Relaxed structures: I4/mmm SrGa4(101) on R3m MoS2(0001)

3 cells of SrGa4(101) on 8 of MoS2(0001), with [1-3-1] along [41-50]; the film is strained by −3.8% and −4.4% in the plane and +4.3% along its normal. The learned potential PET-MAD placed the film on the substrate, for up to three pairs of terminations. DFT then relaxed up to 6 Å on each side of the interface, with the rest of the substrate held and the rest of the film rigid, and the same atoms of each slab alone.

The strained slab of I4/mmm SrGa4(101) alone (36 Ga and 9 Sr atoms), relaxed in r2SCAN+rVV10:
45
Lattice="-1.5888 8.2555 0 -7.9439 -2.7519 0 0 0 25.6" pbc="T T F"
Sr -3.509 0.106 7.13
Sr -1.391 3.775 7.13
Sr -7.216 4.692 7.13
Ga -0.482 0.805 7.691
Ga -6.308 1.722 7.692
Ga -4.189 5.391 7.691
Ga -6.413 -0.663 8.531
Ga -4.295 3.006 8.53
Ga -2.176 6.676 8.53
Ga -2.284 1.844 9.481
Ga -8.11 2.761 9.481
Ga -5.991 6.43 9.481
Ga -2.265 -0.613 10.179
Ga -8.091 0.304 10.179
Ga -5.973 3.973 10.179
Sr -5.028 0.982 11.134
Sr -2.91 4.652 11.133
Sr -8.735 5.569 11.134
Ga -1.957 1.659 12.111
Ga -7.782 2.576 12.111
Ga -5.664 6.246 12.111
Ga -7.778 0.13 12.796
Ga -5.66 3.799 12.796
Ga -3.541 7.468 12.796
Ga -5.817 -1.016 13.675
Ga -3.699 2.654 13.675
Ga -1.58 6.323 13.675
Ga -3.694 0.206 14.415
Ga -1.576 3.875 14.415
Ga -7.401 4.792 14.415
Sr -0.631 0.887 15.316
Sr -6.456 1.804 15.316
Sr -4.338 5.473 15.316
Ga -5.464 -1.216 16.308
Ga -3.345 2.453 16.308
Ga -1.227 6.123 16.308
Ga -3.312 -0.009 17.142
Ga -1.194 3.661 17.142
Ga -7.02 4.578 17.142
Ga -7.172 -0.233 18.006
Ga -5.054 3.436 18.006
Ga -2.935 7.105 18.006
Ga -5.133 1.039 18.457
Ga -3.015 4.708 18.457
Ga -8.841 5.626 18.457

The interface (36 Ga, 32 Mo, 64 S and 9 Sr atoms), relaxed in r2SCAN+rVV10:
141
Lattice="-1.5888 8.2555 0 -7.9439 -2.7519 0 0 0 50.4" pbc="T T F"
S -6.357 -1.825 7.44
S -7.946 0.926 7.44
S -4.768 0.926 7.44
S -1.591 0.926 7.44
S -6.357 3.678 7.44
S -3.18 3.678 7.44
S -4.768 6.43 7.44
S -1.591 6.43 7.44
Mo -6.358 0.009 8.995
Mo -3.18 0.008 8.995
Mo -0.003 0.008 8.995
Mo -7.946 2.76 8.995
Mo -4.769 2.76 8.995
Mo -1.591 2.76 8.995
Mo -6.358 5.512 8.995
Mo -3.18 5.512 8.995
S -6.357 -1.824 10.549
S -7.946 0.927 10.549
S -4.768 0.927 10.549
S -1.591 0.927 10.549
S -6.357 3.679 10.549
S -3.18 3.679 10.549
S -4.768 6.431 10.549
S -1.591 6.431 10.549
S -6.355 0 13.584
S -3.178 0 13.584
S 0 0 13.584
S -7.944 2.752 13.584
S -4.766 2.752 13.584
S -1.589 2.752 13.584
S -6.355 5.504 13.584
S -3.178 5.504 13.584
Mo -7.944 -0.917 15.138
Mo -4.766 -0.917 15.138
Mo -6.355 1.835 15.138
Mo -3.178 1.835 15.138
Mo -7.944 4.586 15.138
Mo -4.766 4.586 15.138
Mo -1.589 4.586 15.138
Mo -3.178 7.338 15.138
S -6.355 0 16.693
S -3.178 0 16.693
S 0 0 16.693
S -7.944 2.752 16.693
S -4.766 2.752 16.693
S -1.589 2.752 16.693
S -6.355 5.504 16.693
S -3.178 5.504 16.693
S -7.944 -0.917 19.786
S -4.766 -0.917 19.786
S -6.355 1.835 19.786
S -3.178 1.835 19.786
S -7.944 4.586 19.786
S -4.766 4.586 19.786
S -1.589 4.586 19.786
S -3.178 7.338 19.786
Mo -6.355 -1.835 21.341
Mo -7.944 0.917 21.341
Mo -4.766 0.917 21.341
Mo -1.589 0.917 21.341
Mo -6.355 3.669 21.341
Mo -3.178 3.669 21.341
Mo -4.766 6.421 21.341
Mo -1.589 6.421 21.341
S -7.944 -0.917 22.896
S -4.766 -0.917 22.896
S -6.355 1.835 22.896
S -3.178 1.835 22.896
S -7.944 4.586 22.896
S -4.766 4.586 22.896
S -1.589 4.586 22.896
S -3.178 7.338 22.896
S -6.392 -1.807 25.981
S -7.972 0.932 25.98
S -4.809 0.931 25.979
S -1.627 0.939 25.963
S -6.396 3.689 25.961
S -3.208 3.681 25.952
S -4.812 6.445 25.952
S -1.617 6.439 25.954
Mo -6.398 0.024 27.543
Mo -3.204 0.016 27.524
Mo -0.049 0.014 27.51
Mo -7.979 2.769 27.527
Mo -4.805 2.783 27.506
Mo -1.623 2.77 27.528
Mo -6.383 5.516 27.523
Mo -3.22 5.525 27.489
S -6.399 -1.843 29.082
S -7.991 0.943 29.106
S -1.621 0.933 29.088
S -4.781 0.961 29.082
S -6.386 3.686 29.086
S -3.218 3.709 29.062
S -4.793 6.434 29.075
S -1.647 6.428 29.065
Ga -4.142 1.171 31.561
Ga -1.951 4.863 31.629
Ga -7.812 5.834 31.564
Ga -2.107 2.457 32.141
Ga -7.885 3.432 32.146
Ga -4.186 -1.201 32.159
Ga -3.796 5.911 32.944
Ga -8.063 -1.444 32.952
Ga -5.903 2.28 32.955
Ga -5.933 -0.19 33.771
Ga -3.788 3.487 33.826
Ga -1.69 7.124 33.817
Sr -2.819 0.451 34.775
Sr -8.622 1.366 34.793
Sr -6.518 5.051 34.775
Ga -7.664 -1.631 35.688
Ga -5.546 2.036 35.69
Ga -3.428 5.708 35.679
Ga -5.548 -0.407 36.433
Ga -3.423 3.262 36.439
Ga -9.251 4.176 36.437
Ga -1.459 2.114 37.337
Ga -7.285 3.031 37.337
Ga -5.166 6.7 37.337
Ga -1.454 -0.33 37.994
Ga -7.279 0.587 37.994
Ga -5.161 4.256 37.994
Sr -4.21 1.27 38.984
Sr -2.092 4.939 38.984
Sr -7.917 5.856 38.984
Ga -1.169 1.962 39.969
Ga -6.995 2.88 39.969
Ga -4.876 6.549 39.969
Ga -6.969 0.42 40.622
Ga -4.85 4.089 40.622
Ga -2.732 7.758 40.622
Ga -4.975 -0.736 41.605
Ga -2.857 2.933 41.605
Ga -8.682 3.85 41.605
Ga -2.933 0.532 42.378
Ga -0.815 4.201 42.378
Ga -6.641 5.118 42.378
Sr -7.841 -1.528 42.978
Sr -5.722 2.141 42.978
Sr -3.604 5.81 42.978

The strained slab of I4/mmm SrGa4(101) alone (36 Ga and 9 Sr atoms), relaxed in r2SCAN+rVV10:
45
Lattice="-1.5888 8.2555 0 -7.9439 -2.7519 0 0 0 25.6" pbc="T T F"
Ga -4.165 1.25 7.146
Ga -2.046 4.918 7.144
Ga -7.872 5.836 7.144
Ga -4.241 -1.154 7.587
Ga -2.119 2.515 7.588
Ga -7.947 3.433 7.589
Ga -8.112 -1.39 8.462
Ga -5.994 2.281 8.463
Ga -3.876 5.95 8.462
Ga -5.957 -0.185 9.281
Ga -3.839 3.484 9.281
Ga -1.721 7.154 9.282
Sr -2.844 0.473 10.285
Sr -8.669 1.39 10.284
Sr -6.551 5.059 10.285
Ga -7.725 -1.596 11.184
Ga -5.607 2.073 11.184
Ga -3.489 5.742 11.184
Ga -5.598 -0.377 11.909
Ga -3.48 3.292 11.909
Ga -1.362 6.962 11.909
Ga -1.524 2.153 12.815
Ga -7.35 3.07 12.815
Ga -5.231 6.739 12.815
Ga -1.519 -0.292 13.472
Ga -7.344 0.626 13.472
Ga -5.226 4.295 13.472
Sr -4.275 1.308 14.462
Sr -2.157 4.978 14.462
Sr -7.983 5.895 14.462
Ga -1.234 2.001 15.447
Ga -7.06 2.918 15.447
Ga -4.941 6.587 15.447
Ga -7.034 0.458 16.1
Ga -4.915 4.128 16.1
Ga -2.797 7.797 16.1
Ga -5.04 -0.698 17.083
Ga -2.922 2.971 17.083
Ga -8.747 3.889 17.083
Ga -2.998 0.571 17.856
Ga -0.88 4.24 17.856
Ga -6.706 5.157 17.856
Sr -7.906 -1.489 18.456
Sr -5.787 2.18 18.456
Sr -3.669 5.849 18.456

The interface (36 Ga, 32 Mo, 64 S and 9 Sr atoms), relaxed in r2SCAN+rVV10:
141
Lattice="-1.5888 8.2555 0 -7.9439 -2.7519 0 0 0 50.4" pbc="T T F"
S -6.357 -1.825 7.254
S -7.946 0.926 7.254
S -4.768 0.926 7.254
S -1.591 0.926 7.254
S -6.357 3.678 7.254
S -3.18 3.678 7.254
S -4.768 6.43 7.254
S -1.591 6.43 7.254
Mo -6.358 0.009 8.809
Mo -3.18 0.008 8.809
Mo -0.003 0.008 8.809
Mo -7.946 2.76 8.809
Mo -4.769 2.76 8.809
Mo -1.591 2.76 8.809
Mo -6.358 5.512 8.809
Mo -3.18 5.512 8.809
S -6.357 -1.824 10.363
S -7.946 0.927 10.363
S -4.768 0.927 10.363
S -1.591 0.927 10.363
S -6.357 3.679 10.363
S -3.18 3.679 10.363
S -4.768 6.431 10.363
S -1.591 6.431 10.363
S -6.355 0 13.398
S -3.178 0 13.398
S 0 0 13.398
S -7.944 2.752 13.398
S -4.766 2.752 13.398
S -1.589 2.752 13.398
S -6.355 5.504 13.398
S -3.178 5.504 13.398
Mo -7.944 -0.917 14.952
Mo -4.766 -0.917 14.952
Mo -6.355 1.835 14.952
Mo -3.178 1.835 14.952
Mo -7.944 4.586 14.952
Mo -4.766 4.586 14.952
Mo -1.589 4.586 14.952
Mo -3.178 7.338 14.952
S -6.355 0 16.507
S -3.178 0 16.507
S 0 0 16.507
S -7.944 2.752 16.507
S -4.766 2.752 16.507
S -1.589 2.752 16.507
S -6.355 5.504 16.507
S -3.178 5.504 16.507
S -7.944 -0.917 19.6
S -4.766 -0.917 19.6
S -6.355 1.835 19.6
S -3.178 1.835 19.6
S -7.944 4.586 19.6
S -4.766 4.586 19.6
S -1.589 4.586 19.6
S -3.178 7.338 19.6
Mo -6.355 -1.835 21.155
Mo -7.944 0.917 21.155
Mo -4.766 0.917 21.155
Mo -1.589 0.917 21.155
Mo -6.355 3.669 21.155
Mo -3.178 3.669 21.155
Mo -4.766 6.421 21.155
Mo -1.589 6.421 21.155
S -7.944 -0.917 22.71
S -4.766 -0.917 22.71
S -6.355 1.835 22.71
S -3.178 1.835 22.71
S -7.944 4.586 22.71
S -4.766 4.586 22.71
S -1.589 4.586 22.71
S -3.178 7.338 22.71
S -6.346 -1.856 25.781
S -7.937 0.903 25.773
S -4.746 0.894 25.778
S -1.572 0.899 25.785
S -3.163 3.649 25.777
S -6.346 3.653 25.774
S -4.757 6.399 25.779
S -1.579 6.408 25.786
Mo -6.351 -0.014 27.323
Mo -3.152 -0.028 27.338
Mo -7.925 2.731 27.331
Mo -4.76 2.738 27.325
Mo -1.57 2.732 27.337
Mo -9.528 5.494 27.345
Mo -6.34 5.481 27.335
Mo -3.176 5.485 27.333
S -6.343 -1.831 28.888
S -7.927 0.901 28.904
S -4.75 0.892 28.868
S -1.577 0.903 28.922
S -6.341 3.648 28.903
S -3.173 3.646 28.881
S -4.754 6.396 28.914
S -1.59 6.401 28.883
Ga -2.011 6.448 31.436
Ga -6.339 -0.934 31.551
Ga -4.277 0.388 31.567
Ga -4.196 2.828 31.702
Ga -2.084 4.054 31.949
Ga -7.908 4.908 32.034
Sr -1.309 1.081 32.942
Sr -7.044 1.967 33.048
Sr -4.957 5.736 32.968
Ga -6.21 -0.985 34.227
Ga -1.953 6.393 34.176
Ga -4.064 2.738 34.31
Ga -4.059 0.249 34.58
Ga -1.881 3.925 34.651
Ga -7.723 4.803 34.677
Ga -3.743 7.421 35.69
Ga -7.953 0.067 35.751
Ga -5.843 3.74 35.784
Ga -7.91 -2.422 36.301
Ga -5.761 1.244 36.305
Ga -3.651 4.943 36.298
Sr -2.725 1.939 37.349
Sr -8.55 2.856 37.349
Sr -6.432 6.526 37.349
Ga -7.617 -0.129 38.334
Ga -5.499 3.54 38.334
Ga -3.38 7.209 38.334
Ga -7.594 -2.587 38.975
Ga -5.476 1.082 38.975
Ga -3.357 4.751 38.975
Ga -3.534 -0.038 39.922
Ga -1.416 3.631 39.922
Ga -7.241 4.548 39.922
Ga -1.397 1.174 40.549
Ga -7.222 2.091 40.549
Ga -5.104 5.76 40.549
Sr -6.24 -0.923 41.63
Sr -4.122 2.746 41.63
Sr -2.003 6.415 41.63
Ga -3.236 -0.21 42.72
Ga -1.118 3.459 42.72
Ga -6.944 4.377 42.72
Ga -1.102 1.004 43.15
Ga -6.928 1.921 43.15
Ga -4.809 5.59 43.15

The strained slab of I4/mmm SrGa4(101) alone (36 Ga and 9 Sr atoms), relaxed in r2SCAN+rVV10:
45
Lattice="-1.5888 8.2555 0 -7.9439 -2.7519 0 0 0 25.6" pbc="T T F"
Ga -2.459 6.681 6.834
Ga -6.315 -0.904 7.227
Ga -4.17 2.802 7.23
Ga -4.186 0.338 7.372
Ga -2.163 4.255 7.516
Ga -8.154 4.887 7.517
Sr -1.296 1.199 8.569
Sr -7.049 1.993 8.615
Sr -5.075 5.662 8.569
Ga -1.95 6.387 9.463
Ga -6.183 -0.99 9.829
Ga -4.033 2.734 9.832
Ga -4 0.232 10.151
Ga -1.871 3.96 10.236
Ga -7.752 4.781 10.236
Ga -3.658 7.374 11.196
Ga -7.95 0.07 11.309
Ga -5.834 3.734 11.309
Ga -7.888 -2.417 11.848
Ga -3.65 4.925 11.848
Ga -5.747 1.241 11.85
Sr -2.71 1.934 12.881
Sr -8.536 2.851 12.881
Sr -6.417 6.521 12.881
Ga -7.603 -0.134 13.866
Ga -5.484 3.535 13.866
Ga -3.366 7.204 13.866
Ga -7.58 -2.592 14.507
Ga -5.461 1.077 14.507
Ga -3.343 4.746 14.507
Ga -3.519 -0.043 15.453
Ga -1.401 3.626 15.453
Ga -7.227 4.543 15.453
Ga -1.382 1.169 16.081
Ga -7.208 2.086 16.081
Ga -5.089 5.755 16.081
Sr -6.225 -0.928 17.162
Sr -4.107 2.741 17.162
Sr -1.989 6.411 17.162
Ga -3.222 -0.215 18.252
Ga -1.104 3.454 18.252
Ga -6.929 4.372 18.252
Ga -1.087 0.999 18.681
Ga -6.913 1.916 18.681
Ga -4.795 5.585 18.681
